Relaxed point defects in MgSb2O6 (P42/mnm)

Each is one defect in a periodic cell, named by the atoms that it adds and removes. Nearby atoms may have rearranged, and its site needn't be the most stable one. Unless it was free, the lattice is the bulk crystal's, which may come from another functional.

One O vacancy (Mg10O59Sb20, charge +2), loosely relaxed in r2SCAN:
89
Lattice="-4.6674 0 -9.2643 -4.6674 -9.3349 0 -9.3349 4.6674 0" pbc="T T T"
O -10.779 -6.103 -9.253
Mg -13.982 -4.651 -9.26
Mg -4.825 -0.159 -9.258
O -7.865 1.427 -9.254
O -10.183 -8.372 -7.705
Sb -11.664 -6.998 -7.707
O -13.084 -5.589 -7.67
O -8.398 -5.646 -7.664
O -14.967 -3.725 -7.661
O -10.256 -3.749 -7.675
Sb -7.045 -2.385 -7.71
Sb -11.669 -2.331 -7.738
O -13.133 -0.95 -7.687
O -8.415 -0.948 -7.683
O -14.982 0.842 -7.685
O -10.247 0.944 -7.685
Sb -11.632 2.368 -7.723
O -13.02 3.829 -7.713
Sb -16.254 -2.256 -7.479
O -12.609 -3.258 -6.256
O -10.759 -1.385 -6.261
O -6.054 -1.441 -6.27
O -12.594 1.465 -6.252
O -7.915 -7.927 -6.158
O -10.746 -6.077 -6.222
Sb -13.985 -4.683 -6.163
Sb -9.362 -4.67 -6.171
O -7.939 -3.288 -6.21
Sb -9.327 0.007 -6.204
Sb -4.672 -0.016 -6.187
Sb -13.958 0.051 -6.179
O -7.893 1.392 -6.235
O -10.739 3.278 -6.216
O -15.361 -1.372 -6.071
Mg -11.675 -2.332 -4.727
O -8.415 -0.856 -4.653
O -10.192 0.924 -4.655
Mg -11.654 -7.003 -4.632
O -13.102 -5.559 -4.609
O -8.451 -5.571 -4.638
O -14.883 -3.79 -4.612
O -10.231 -3.78 -4.625
O -5.543 -3.748 -4.641
Mg -7.002 -2.324 -4.641
O -13.093 -0.859 -4.634
O -3.777 -0.891 -4.634
O -5.548 0.881 -4.637
Mg -11.652 2.348 -4.63
Mg -7.005 -7.019 -4.541
O -10.693 -1.369 -3.2
Sb -14.003 -4.68 -3.061
Sb -9.319 -4.679 -3.091
Sb -4.692 -4.659 -3.098
O -3.26 -3.285 -3.063
O -12.592 -3.244 -3.103
Sb -4.668 -0.009 -3.075
Sb -9.288 0.052 -3.111
O -7.899 -7.957 -2.999
O -10.732 -6.065 -3.043
O -6.074 -6.077 -3.016
O -7.934 -3.261 -3.047
O -6.1 -1.393 -3.045
O -7.927 1.466 -3.015
O -10.721 3.233 -2.995
Sb -11.585 -2.248 -1.786
O -8.413 -5.586 -1.585
O -3.725 -5.635 -1.603
O -10.3 -3.72 -1.599
O -5.586 -3.744 -1.596
Sb -2.375 -2.386 -1.559
Sb -7.006 -2.332 -1.567
O -8.467 -0.951 -1.6
O -3.755 -0.957 -1.593
O -10.311 0.842 -1.596
O -5.585 0.933 -1.591
O -5.516 -8.37 -1.544
Sb -6.998 -6.998 -1.527
O -13.015 -5.502 -1.542
Sb -6.963 2.364 -1.542
O -10.747 -6.082 -0.001
Mg -4.683 -4.678 -0.002
O -3.247 -3.277 -0.003
O -7.9 -3.214 -0.015
O -11.02 -1.686 0.001
O -1.486 -1.538 -0.003
O -6.131 -1.434 -0.018
Mg -9.301 0.034 -0.01
Mg -4.666 -0.005 -0.006
O -7.885 1.493 -0.001

One Mg vacancy (Mg9O60Sb20, charge -2), loosely relaxed in r2SCAN:
89
Lattice="-4.6674 0 -9.2643 -4.6674 -9.3349 0 -9.3349 4.6674 0" pbc="T T T"
Mg -13.999 -4.685 -9.254
O -17.198 -3.212 -9.263
Sb -11.656 -7.008 -7.714
O -13.06 -5.585 -7.658
O -8.408 -5.589 -7.671
O -14.903 -3.751 -7.653
O -10.258 -3.734 -7.679
Sb -16.341 -2.358 -7.733
Sb -11.67 -2.338 -7.71
Sb -6.99 -2.313 -7.744
O -13.075 -0.935 -7.679
O -8.432 -0.919 -7.677
O -14.923 0.921 -7.672
O -10.28 0.917 -7.678
Sb -11.682 2.348 -7.716
O -10.299 -8.369 -7.639
O -13.043 3.705 -7.639
Sb -4.669 0.002 -6.275
O -7.915 -7.922 -6.225
O -10.76 -6.034 -6.211
Sb -13.992 -4.682 -6.152
Sb -9.327 -4.663 -6.192
O -12.583 -3.259 -6.214
O -7.924 -3.25 -6.245
O -15.407 -1.414 -6.236
O -10.75 -1.41 -6.22
O -6.09 -1.411 -6.234
Sb -14.003 -0.004 -6.191
Sb -9.347 0.01 -6.192
O -12.573 1.37 -6.214
O -7.968 1.435 -6.213
O -10.709 3.227 -6.209
Mg -7.001 -2.328 -4.653
O -3.794 -0.884 -4.661
O -5.562 0.881 -4.671
Mg -6.988 -7.012 -4.641
O -13.106 -5.549 -4.6
O -8.425 -5.542 -4.645
O -14.875 -3.784 -4.612
O -10.201 -3.769 -4.63
O -5.55 -3.774 -4.639
Mg -11.667 -2.34 -4.619
O -13.118 -0.894 -4.633
O -8.466 -0.899 -4.642
O -10.242 0.874 -4.627
Mg -11.68 2.344 -4.631
Mg -7 2.333 -4.636
O -7.959 -7.895 -3.064
O -10.7 -6.103 -3.059
O -6.095 -6.037 -3.058
Sb -9.321 -4.679 -3.08
Sb -4.665 -4.663 -3.081
O -7.918 -3.258 -3.052
O -6.085 -1.409 -3.058
Sb -9.341 -0.006 -3.08
Sb -4.675 0.013 -3.12
O -7.908 1.366 -3.06
Sb -13.999 -4.671 -2.998
O -12.578 -3.257 -3.039
O -3.261 -3.255 -3.036
O -10.744 -1.418 -3.027
O -10.752 3.253 -3.047
O -5.625 -8.373 -1.634
Sb -6.987 -7.016 -1.557
O -8.388 -5.585 -1.593
O -3.745 -5.589 -1.6
O -10.236 -3.749 -1.595
O -5.592 -3.733 -1.593
Sb -6.998 -2.33 -1.561
O -8.41 -0.934 -1.593
O -3.765 -0.917 -1.618
O -10.26 0.921 -1.6
O -5.608 0.916 -1.614
Sb -7.012 2.34 -1.558
O -8.369 3.702 -1.633
Sb -11.678 -2.356 -1.528
Sb -2.329 -2.31 -1.539
O -10.746 -6.145 -0.004
O -6.139 -6.082 -0.004
Mg -4.67 -4.684 -0.004
O -7.885 -3.223 -0.005
O -3.25 -3.24 -0.008
O -1.47 -1.456 -0.009
O -10.75 -1.429 0
O -6.115 -1.444 -0.003
Mg -9.331 0.016 -0.004
Mg -4.669 0.017 -0.018
O -7.862 1.414 -0.004
O -3.254 1.478 -0.003

One Mg vacancy (Mg9O60Sb20, charge -1, atomic moments summing to 0.9 μB), loosely relaxed in r2SCAN:
89
Lattice="-4.6674 0 -9.2643 -4.6674 -9.3349 0 -9.3349 4.6674 0" pbc="T T T"
Mg -14 -4.679 -9.255
O -17.2 -3.216 -9.263
Sb -11.661 -7.004 -7.714
O -13.067 -5.587 -7.66
O -8.411 -5.592 -7.673
O -14.906 -3.747 -7.655
O -10.257 -3.734 -7.679
Sb -16.338 -2.351 -7.73
Sb -11.669 -2.337 -7.712
Sb -6.994 -2.318 -7.739
O -13.077 -0.935 -7.678
O -8.428 -0.923 -7.677
O -14.922 0.923 -7.674
O -10.273 0.92 -7.678
Sb -11.676 2.343 -7.715
O -10.294 -8.371 -7.644
O -13.046 3.704 -7.643
Sb -4.668 0.001 -6.265
O -7.918 -7.925 -6.229
O -10.76 -6.038 -6.215
Sb -13.993 -4.676 -6.153
Sb -9.329 -4.661 -6.192
O -12.584 -3.26 -6.216
O -7.921 -3.254 -6.242
O -15.41 -1.411 -6.235
O -10.751 -1.408 -6.222
O -6.087 -1.407 -6.236
Sb -14.003 -0.006 -6.191
Sb -9.345 0.005 -6.19
O -12.574 1.373 -6.217
O -7.961 1.428 -6.217
O -10.713 3.234 -6.212
O -3.79 -0.887 -4.66
O -5.559 0.883 -4.669
Mg -6.991 -7.01 -4.641
O -13.109 -5.551 -4.603
O -8.432 -5.546 -4.644
O -14.878 -3.781 -4.612
O -10.205 -3.769 -4.631
O -5.548 -3.773 -4.64
Mg -11.668 -2.339 -4.622
Mg -7 -2.329 -4.649
O -13.12 -0.895 -4.632
O -8.463 -0.9 -4.64
O -10.236 0.878 -4.628
Mg -11.676 2.342 -4.631
Mg -7 2.333 -4.636
O -7.955 -7.903 -3.06
O -10.707 -6.097 -3.055
O -6.095 -6.04 -3.055
Sb -9.323 -4.674 -3.082
Sb -4.665 -4.662 -3.081
O -6.084 -1.408 -3.056
Sb -9.34 -0.007 -3.081
Sb -4.675 0.008 -3.119
O -7.908 1.37 -3.056
Sb -14 -4.669 -3.008
O -12.581 -3.261 -3.036
O -7.917 -3.26 -3.049
O -3.257 -3.257 -3.037
O -10.747 -1.414 -3.03
O -10.75 3.257 -3.043
O -5.622 -8.372 -1.629
Sb -6.992 -7.011 -1.558
O -8.395 -5.588 -1.593
O -3.746 -5.592 -1.598
O -10.24 -3.745 -1.595
O -5.59 -3.732 -1.594
Sb -6.998 -2.331 -1.56
O -8.411 -0.934 -1.594
O -3.762 -0.921 -1.617
O -10.258 0.924 -1.599
O -5.601 0.919 -1.612
Sb -7.007 2.336 -1.558
O -8.374 3.703 -1.628
Sb -11.675 -2.35 -1.533
Sb -2.33 -2.317 -1.542
O -10.751 -6.14 -0.005
O -6.139 -6.084 -0.004
Mg -4.671 -4.681 -0.004
O -7.884 -3.224 -0.004
O -3.244 -3.241 -0.007
O -1.469 -1.452 -0.009
O -10.757 -1.428 -0.001
O -6.116 -1.443 -0.003
Mg -9.329 0.013 -0.004
Mg -4.668 0.011 -0.016
O -7.861 1.415 -0.004
O -3.249 1.471 -0.003

One Sb vacancy (Mg10O60Sb19, charge -5), loosely relaxed in r2SCAN:
89
Lattice="-4.6674 0 -9.2643 -4.6674 -9.3349 0 -9.3349 4.6674 0" pbc="T T T"
O -7.89 -3.202 -9.226
O -15.456 -1.464 -9.223
Mg -4.66 -0.011 -9.085
O -10.331 -8.322 -7.809
O -12.991 3.666 -7.787
Sb -11.629 -7.037 -7.727
O -13.026 -5.579 -7.674
O -8.429 -5.577 -7.715
O -14.849 -3.749 -7.694
O -10.283 -3.731 -7.69
Sb -16.378 -2.399 -7.654
Sb -11.674 -2.333 -7.715
Sb -6.962 -2.269 -7.67
O -13.069 -0.941 -7.689
O -8.49 -0.917 -7.714
O -14.913 0.907 -7.708
O -10.307 0.916 -7.69
Sb -11.704 2.37 -7.728
O -7.843 -7.884 -6.215
O -10.801 -5.996 -6.212
Sb -13.999 -4.696 -6.181
Sb -9.339 -4.701 -6.2
O -12.589 -3.258 -6.215
O -7.982 -3.301 -6.228
O -15.358 -1.362 -6.22
O -10.754 -1.407 -6.219
O -6.166 -1.447 -6.23
Sb -13.998 0.037 -6.196
Sb -9.34 0.026 -6.209
O -12.534 1.33 -6.21
O -8.016 1.472 -6.218
O -10.652 3.191 -6.211
Mg -7.029 -7.057 -4.663
Mg -6.97 -2.274 -4.676
O -8.451 -5.551 -4.621
O -13.078 -5.547 -4.612
O -14.836 -3.783 -4.602
O -10.233 -3.77 -4.633
O -5.547 -3.776 -4.612
Mg -11.673 -2.335 -4.628
O -13.101 -0.888 -4.628
O -8.506 -0.889 -4.623
O -10.267 0.877 -4.634
Mg -6.979 2.306 -4.642
Mg -11.69 2.362 -4.634
O -5.661 0.99 -4.464
O -3.673 -0.995 -4.446
Sb -4.668 0.007 -3.269
O -6.053 -6.073 -3.059
Sb -9.345 -4.661 -3.091
Sb -4.659 -4.672 -3.083
O -7.937 -3.256 -3.066
Sb -9.371 0.027 -3.077
O -7.882 -7.897 -3.028
O -10.792 -5.999 -3.027
Sb -13.974 -4.694 -3.036
O -12.574 -3.256 -3.024
O -3.209 -3.338 -3.007
O -10.764 -1.409 -3.029
O -6.124 -1.43 -3.033
O -8.021 1.459 -3.026
O -10.658 3.194 -3.004
O -5.565 -8.408 -1.574
Sb -7 -7.005 -1.562
O -8.392 -5.553 -1.629
O -3.749 -5.604 -1.575
O -10.228 -3.711 -1.582
O -5.58 -3.73 -1.597
Sb -7.006 -2.324 -1.58
O -8.46 -0.947 -1.6
O -3.767 -0.922 -1.587
O -10.312 0.896 -1.567
O -5.593 0.892 -1.632
Sb -6.962 2.294 -1.56
O -8.364 3.746 -1.554
Sb -11.665 -2.336 -1.518
Sb -2.376 -2.297 -1.537
O -10.678 -6.184 -0.051
O -6.177 -6.012 -0.068
Mg -4.692 0.034 -0.054
O -7.831 1.351 -0.056
Mg -9.305 -4.707 -0.004
Mg -4.67 -4.648 0
O -12.541 -3.239 -0.022
O -7.888 -3.221 -0.024
O -6.132 -1.446 -0.012
O -1.446 -1.443 -0.029
Mg -9.342 -0.003 0
O -3.314 1.527 -0.049

One Sb vacancy (Mg10O60Sb19, charge -4, atomic moments summing to 0.8 μB), loosely relaxed in r2SCAN:
89
Lattice="-4.6674 0 -9.2643 -4.6674 -9.3349 0 -9.3349 4.6674 0" pbc="T T T"
O -7.886 -3.206 -9.234
O -15.459 -1.464 -9.226
Mg -4.665 -0.009 -9.086
O -10.324 -8.319 -7.782
O -12.991 3.677 -7.766
Sb -11.637 -7.032 -7.728
O -13.035 -5.581 -7.675
O -8.429 -5.585 -7.705
O -14.865 -3.748 -7.684
O -10.279 -3.731 -7.689
Sb -16.377 -2.393 -7.657
Sb -11.672 -2.333 -7.715
Sb -6.965 -2.277 -7.674
O -13.071 -0.941 -7.687
O -8.481 -0.921 -7.709
O -14.914 0.907 -7.706
O -10.302 0.919 -7.689
Sb -11.703 2.363 -7.727
O -7.868 -7.901 -6.211
O -10.797 -6.001 -6.215
Sb -13.996 -4.694 -6.179
Sb -9.341 -4.692 -6.198
O -12.589 -3.259 -6.216
O -7.974 -3.299 -6.23
O -15.369 -1.37 -6.22
O -10.754 -1.406 -6.219
O -6.151 -1.442 -6.245
Sb -13.999 0.031 -6.197
Sb -9.338 0.022 -6.209
O -12.539 1.338 -6.21
O -8.004 1.466 -6.216
O -10.66 3.198 -6.215
Mg -11.643 -7.017 -4.653
Mg -7.027 -7.049 -4.658
Mg -6.966 -2.278 -4.68
O -8.456 -5.556 -4.623
O -13.084 -5.546 -4.608
O -14.848 -3.783 -4.606
O -10.231 -3.769 -4.631
O -5.545 -3.773 -4.617
Mg -11.674 -2.334 -4.628
O -13.105 -0.888 -4.629
O -8.493 -0.889 -4.629
O -10.257 0.878 -4.633
Mg -11.68 2.362 -4.646
O -3.71 -0.975 -4.477
O -5.637 0.952 -4.488
Sb -4.66 0.002 -3.194
O -6.06 -6.072 -3.055
Sb -9.341 -4.66 -3.09
Sb -4.663 -4.671 -3.085
O -7.93 -3.256 -3.067
Sb -9.361 0.018 -3.082
O -7.892 -7.906 -3.029
O -10.779 -6.02 -3.032
Sb -13.981 -4.686 -3.038
O -12.579 -3.256 -3.025
O -3.226 -3.303 -3.022
O -10.762 -1.408 -3.03
O -6.112 -1.421 -3.035
O -7.98 1.437 -3.042
O -10.68 3.211 -3.015
O -5.572 -8.405 -1.574
Sb -7 -7.002 -1.559
O -8.396 -5.56 -1.624
O -3.745 -5.595 -1.581
O -10.234 -3.717 -1.585
O -5.579 -3.729 -1.599
Sb -7.007 -2.329 -1.576
O -8.45 -0.946 -1.603
O -3.761 -0.925 -1.586
O -10.295 0.902 -1.578
O -5.595 0.901 -1.627
Sb -6.975 2.309 -1.556
O -8.38 3.743 -1.558
Sb -11.668 -2.337 -1.522
Sb -2.358 -2.306 -1.537
O -6.168 -6.024 -0.058
O -7.836 1.359 -0.054
O -10.693 -6.174 -0.044
Mg -9.312 -4.7 -0.002
Mg -4.668 -4.651 0
O -12.545 -3.238 -0.017
O -7.888 -3.222 -0.02
O -6.13 -1.446 -0.014
O -1.447 -1.441 -0.027
Mg -9.341 -0.006 -0.002
Mg -4.691 0.031 -0.04
O -3.307 1.518 -0.047

One interstitial O atom (Mg10O61Sb20, charge -2), loosely relaxed in r2SCAN:
91
Lattice="-4.6674 0 -9.2643 -4.6674 -9.3349 0 -9.3349 4.6674 0" pbc="T T T"
Mg -13.999 -4.663 -9.251
O -7.864 -3.177 -9.251
Mg -14.033 -0.052 -9.261
O -15.465 -6.13 -9.245
Mg -18.562 -4.645 -9.227
O -15.438 -1.53 -9.225
O -10.28 -8.414 -7.703
Sb -11.641 -7.002 -7.708
O -13.049 -5.602 -7.677
O -8.388 -5.585 -7.684
O -17.075 -4.444 -7.718
O -10.236 -3.747 -7.681
O -14.726 -3.628 -7.657
Sb -16.456 -2.525 -7.685
Sb -11.652 -2.358 -7.711
Sb -6.926 -2.28 -7.691
O -13.062 -0.968 -7.7
O -8.416 -0.916 -7.703
O -14.979 0.849 -7.678
O -10.252 0.947 -7.692
Sb -11.753 2.306 -7.694
O -13.562 3.018 -7.484
Sb -4.525 0.008 -6.283
O -10.732 -6.057 -6.215
Sb -13.981 -4.674 -6.19
Sb -9.282 -4.677 -6.19
O -12.527 -3.291 -6.2
O -7.922 -3.228 -6.234
O -15.412 -1.446 -6.243
O -10.729 -1.408 -6.23
O -6.202 -1.266 -6.174
Sb -14.008 -0.059 -6.208
Sb -9.328 0.012 -6.212
O -12.453 1.184 -6.162
O -7.932 1.431 -6.223
O -10.742 3.243 -6.237
O -8.145 -7.613 -5.969
O -5.552 -3.767 -4.66
O -3.72 -0.883 -4.66
O -5.564 0.833 -4.658
Mg -11.627 -7.023 -4.641
Mg -6.952 -6.928 -4.597
O -13.1 -5.561 -4.628
O -8.382 -5.454 -4.58
O -14.886 -3.787 -4.635
O -10.216 -3.777 -4.642
Mg -11.654 -2.332 -4.644
Mg -7.004 -2.307 -4.641
O -13.147 -0.928 -4.618
O -8.459 -0.882 -4.635
O -10.19 0.907 -4.634
Mg -11.641 2.323 -4.645
Sb -13.982 -4.652 -3.074
Sb -9.338 -4.634 -3.069
Sb -4.657 -4.618 -3.105
O -12.586 -3.235 -3.064
O -3.258 -3.199 -3.069
O -10.71 -1.407 -3.073
Sb -9.317 0.018 -3.09
Sb -4.647 0.016 -3.136
O -7.917 -7.893 -3.042
O -10.723 -6.077 -3.044
O -6.044 -6.053 -3.007
O -7.924 -3.227 -3.028
O -6.056 -1.407 -3.048
O -7.915 1.421 -3.045
O -10.697 3.242 -3.043
O -3.665 -5.451 -1.653
O -5.624 -8.437 -1.606
O -8.409 -5.577 -1.585
O -10.282 -3.737 -1.584
O -5.573 -3.716 -1.597
Sb -11.663 -2.264 -1.572
Sb -6.98 -2.314 -1.555
Sb -2.327 -2.311 -1.553
O -8.408 -0.923 -1.601
O -3.732 -0.899 -1.623
O -10.277 0.905 -1.597
O -5.569 0.925 -1.621
O -8.372 3.755 -1.585
Sb -6.994 -6.994 -1.546
Sb -6.978 2.324 -1.549
O -12.787 -2.951 -0.202
O -7.852 1.364 -0.053
O -6.106 -6.092 -0.009
Mg -4.613 -4.669 -0.007
O -7.849 -3.237 -0.022
O -6.1 -1.439 -0.001
O -1.433 -1.401 -0.035
Mg -4.663 0.016 -0.018
O -3.223 1.467 -0.003

One interstitial O atom (Mg10O61Sb20, charge -1, atomic moments summing to 0.9 μB), loosely relaxed in r2SCAN:
91
Lattice="-4.6674 0 -9.2643 -4.6674 -9.3349 0 -9.3349 4.6674 0" pbc="T T T"
Mg -14.006 -4.654 -9.26
Mg -9.341 0.017 -9.263
O -7.87 1.454 -9.261
O -15.45 -1.445 -9.246
O -13.565 2.994 -8.185
O -10.229 -8.412 -7.693
Sb -11.639 -6.991 -7.713
O -13.024 -5.562 -7.698
O -8.384 -5.531 -7.699
O -14.883 -3.692 -7.65
O -10.251 -3.721 -7.67
Sb -16.357 -2.333 -7.678
Sb -11.667 -2.325 -7.703
Sb -6.965 -2.285 -7.725
O -13.074 -0.92 -7.669
O -8.412 -0.91 -7.663
O -14.966 0.893 -7.688
O -10.274 0.927 -7.682
Sb -11.727 2.367 -7.736
O -12.406 4.331 -7.246
O -10.715 -6.059 -6.226
Sb -13.986 -4.695 -6.192
Sb -9.299 -4.643 -6.19
O -12.581 -3.264 -6.215
O -7.904 -3.218 -6.231
O -15.39 -1.381 -6.215
O -10.749 -1.392 -6.216
O -6.046 -1.355 -6.216
Sb -13.996 0.022 -6.19
Sb -9.348 0.037 -6.197
Sb -4.625 0.079 -6.163
O -12.574 1.409 -6.196
O -7.899 1.422 -6.227
O -10.552 3.098 -6.215
O -8.067 -7.631 -6.121
Mg -11.652 -6.98 -4.634
Mg -6.965 -6.942 -4.611
O -13.077 -5.529 -4.621
O -8.412 -5.487 -4.609
O -14.896 -3.788 -4.649
O -10.211 -3.757 -4.637
O -5.549 -3.756 -4.63
Mg -11.666 -2.323 -4.631
Mg -6.995 -2.3 -4.639
O -13.121 -0.883 -4.631
O -8.457 -0.875 -4.646
O -3.763 -0.863 -4.611
O -10.22 0.894 -4.616
O -5.552 0.912 -4.616
Mg -11.639 2.357 -4.648
Sb -13.997 -4.657 -3.086
Sb -4.659 -4.65 -3.085
Sb -9.331 -4.641 -3.074
O -3.243 -3.257 -3.064
Sb -9.327 0.009 -3.082
Sb -4.653 0.019 -3.083
O -7.896 1.392 -3.061
O -7.885 -7.919 -3.044
O -10.733 -6.054 -3.043
O -6.063 -6.051 -3.027
O -12.585 -3.246 -3.035
O -7.909 -3.246 -3.04
O -10.755 -1.385 -3.036
O -6.095 -1.369 -3.041
O -10.753 3.282 -3.047
O -5.564 -8.383 -1.597
O -8.403 -5.58 -1.588
O -3.737 -5.568 -1.592
O -10.249 -3.715 -1.587
O -5.572 -3.712 -1.597
Sb -6.995 -2.315 -1.553
Sb -2.356 -2.325 -1.569
O -8.443 -0.956 -1.603
O -3.783 -0.943 -1.608
O -10.239 0.962 -1.589
O -5.513 0.977 -1.615
Sb -6.982 2.318 -1.562
O -8.409 3.721 -1.626
Sb -6.992 -6.991 -1.549
Sb -11.668 -2.313 -1.539
O -1.606 -1.316 -0.065
O -7.683 1.229 -0.09
O -10.808 -6.079 -0.015
O -6.092 -6.101 -0.006
Mg -4.657 -4.636 -0.001
O -12.563 -3.207 -0.002
O -7.878 -3.213 -0.002
O -3.2 -3.221 -0.001
O -6.106 -1.443 0
Mg -9.314 0.002 -0.006
Mg -9.314 4.631 -0.018

One interstitial Sb atom (Mg10O60Sb21, charge +5), loosely relaxed in r2SCAN:
91
Lattice="-4.6674 0 -9.2643 -4.6674 -9.3349 0 -9.3349 4.6674 0" pbc="T T T"
Mg -9.443 -4.574 -9.262
O -7.936 -3.243 -9.259
O -6.085 -1.613 -9.263
O -15.11 -3.81 -7.875
O -12.838 3.826 -7.893
O -10.23 -8.398 -7.651
Sb -11.657 -7.017 -7.684
O -8.476 -5.487 -7.685
O -10.348 -3.725 -7.65
Sb -7.013 -2.412 -7.7
Sb -11.645 -2.235 -7.713
O -8.329 -0.942 -7.658
O -13.018 -0.811 -7.658
O -14.976 0.827 -7.655
O -10.185 0.827 -7.683
O -13.072 -5.618 -7.608
Sb -16.387 -2.084 -7.636
Sb -11.604 2.099 -7.629
O -7.904 -7.9 -6.283
O -12.735 -3.188 -6.305
O -5.933 -1.456 -6.298
O -10.729 3.236 -6.27
O -10.729 -6.082 -6.225
Sb -13.999 -4.691 -6.165
Sb -9.408 -4.608 -6.162
O -7.968 -3.237 -6.189
O -15.335 -1.467 -6.175
O -10.714 -1.423 -6.19
Sb -9.256 -0.057 -6.165
Sb -13.995 0.007 -6.151
Sb -4.656 0.04 -6.164
O -7.902 1.398 -6.213
O -12.648 1.474 -6.165
Mg -11.638 -6.985 -4.652
O -8.465 -5.536 -4.659
O -14.93 -3.817 -4.654
O -5.614 -3.782 -4.654
Mg -11.73 -2.342 -4.668
O -3.677 -0.854 -4.694
O -10.202 0.869 -4.666
Mg -7.022 -7.004 -4.614
O -13.063 -5.504 -4.607
O -10.316 -3.809 -4.582
Mg -6.998 -2.332 -4.634
O -13.121 -0.858 -4.601
O -8.382 -0.882 -4.609
O -5.522 0.881 -4.61
Mg -11.596 2.349 -4.599
Sb -9.336 -4.694 -3.108
Sb -13.996 -4.631 -3.098
Sb -4.735 -4.607 -3.101
O -3.276 -3.24 -3.075
O -10.68 -1.459 -3.103
O -6.024 -1.425 -3.085
Sb -4.582 -0.058 -3.11
Sb -9.33 0.006 -3.114
O -7.992 1.481 -3.09
O -7.91 -7.937 -3.047
O -10.753 -6.091 -2.987
O -6.068 -6.083 -3.046
O -12.599 -3.223 -2.994
O -8.054 -3.203 -2.973
O -10.587 3.197 -2.961
O -8.417 -5.623 -1.654
O -5.577 -8.404 -1.619
Sb -6.992 -7.01 -1.581
O -3.809 -5.489 -1.576
O -5.668 -3.721 -1.61
Sb -2.347 -2.418 -1.553
Sb -6.979 -2.242 -1.572
Sb -11.719 -2.087 -1.637
O -3.651 -0.939 -1.619
O -8.348 -0.814 -1.613
O -10.308 0.823 -1.607
O -5.517 0.824 -1.592
Sb -6.935 2.097 -1.631
O -12.848 -5.504 -1.369
O -10.454 -3.803 -1.397
O -10.575 -6.265 0
O -6.224 -6.032 0
Sb -11.614 -4.658 -0.003
Mg -8.692 -4.731 0
O -12.711 -3.081 -0.003
O -7.914 -3.036 -0.005
O -10.825 -1.413 -0.003
O -6.056 -1.416 -0.01
Mg -4.549 -0.085 -0.006
Mg -9.328 0.006 -0.001
Mg -0.463 -0.007 -0.003
O -7.825 1.423 0
O -3.145 1.399 -0.001

One interstitial Sb atom (Mg10O60Sb21, charge +3), loosely relaxed in r2SCAN:
91
Lattice="-4.6674 0 -9.2643 -4.6674 -9.3349 0 -9.3349 4.6674 0" pbc="T T T"
O -15.67 -6.042 -9.259
O -10.804 -6.021 -9.263
O -7.879 -3.177 -9.26
Mg -9.253 -0.262 -9.262
O -12.591 1.401 -9.262
Mg -9.358 2.347 -9.258
Mg -9.33 -9.331 -9.248
O -10.17 1.076 -7.784
O -10.172 -8.352 -7.665
Sb -11.53 -6.978 -7.677
O -13.165 -5.687 -7.741
O -8.522 -5.541 -7.722
O -10.25 -3.614 -7.678
Sb -6.975 -2.299 -7.704
Sb -16.463 -2.232 -7.688
Sb -11.654 -2.229 -7.665
O -13.149 -0.941 -7.664
O -14.887 0.991 -7.684
Sb -11.822 2.308 -7.661
O -8.435 -0.941 -7.629
O -13.153 3.73 -7.642
O -14.965 -3.582 -7.484
O -12.568 -3.306 -6.257
O -10.791 3.289 -6.256
O -7.948 -7.899 -6.214
O -10.78 -5.956 -6.207
O -6.201 -5.959 -6.226
Sb -9.346 -4.57 -6.202
O -7.882 -3.255 -6.23
O -10.799 -1.258 -6.21
O -6.113 -1.33 -6.209
Sb -14.064 0.014 -6.175
Sb -9.312 0.075 -6.187
O -12.578 1.352 -6.171
O -7.869 1.435 -6.239
Sb -14.007 -4.693 -6.119
Sb -4.672 0.025 -6.14
O -8.487 -5.558 -4.674
O -10.183 0.988 -4.658
Mg -11.652 -6.971 -4.628
Mg -7.004 -6.976 -4.646
O -13.126 -5.577 -4.606
O -14.889 -3.759 -4.617
O -10.213 -3.707 -4.647
O -5.548 -3.679 -4.641
Mg -11.709 -2.299 -4.638
Mg -7.027 -2.283 -4.641
O -13.202 -0.896 -4.637
O -8.509 -0.891 -4.641
O -3.784 -0.857 -4.608
O -5.517 0.976 -4.602
Mg -11.67 2.378 -4.614
Sb -9.343 -4.68 -3.153
O -6.121 -5.959 -3.068
Sb -14.016 -4.648 -3.075
Sb -4.681 -4.575 -3.106
O -12.623 -3.238 -3.057
O -10.876 -1.287 -3.062
O -6.122 -1.251 -3.06
Sb -9.391 0.009 -3.105
Sb -4.636 0.076 -3.067
O -7.905 1.349 -3.082
O -7.873 -7.893 -3.019
O -10.796 -6.035 -3.002
O -7.901 -3.297 -3.021
O -3.211 -3.262 -3.043
O -10.771 3.318 -3.032
O -10.3 -3.572 -1.784
O -5.51 -8.345 -1.569
Sb -6.868 -6.965 -1.587
O -3.859 -5.54 -1.57
O -5.578 -3.619 -1.614
Sb -2.313 -2.316 -1.553
Sb -11.796 -2.224 -1.59
Sb -6.982 -2.234 -1.613
O -8.482 -0.949 -1.614
O -3.767 -0.946 -1.629
O -10.223 0.977 -1.59
Sb -7.151 2.309 -1.595
O -8.478 3.735 -1.59
O -8.499 -5.683 -1.531
O -5.498 1.079 -1.472
Mg -4.718 -4.529 -0.014
Sb -9.507 -4.22 -0.004
O -12.526 -3.231 -0.006
O -7.816 -3.149 -0.005
O -10.79 -1.482 -0.005
O -6.18 -1.365 -0.006
O -1.478 -1.377 0
Mg -9.378 -0.01 -0.007
O -3.076 1.383 0
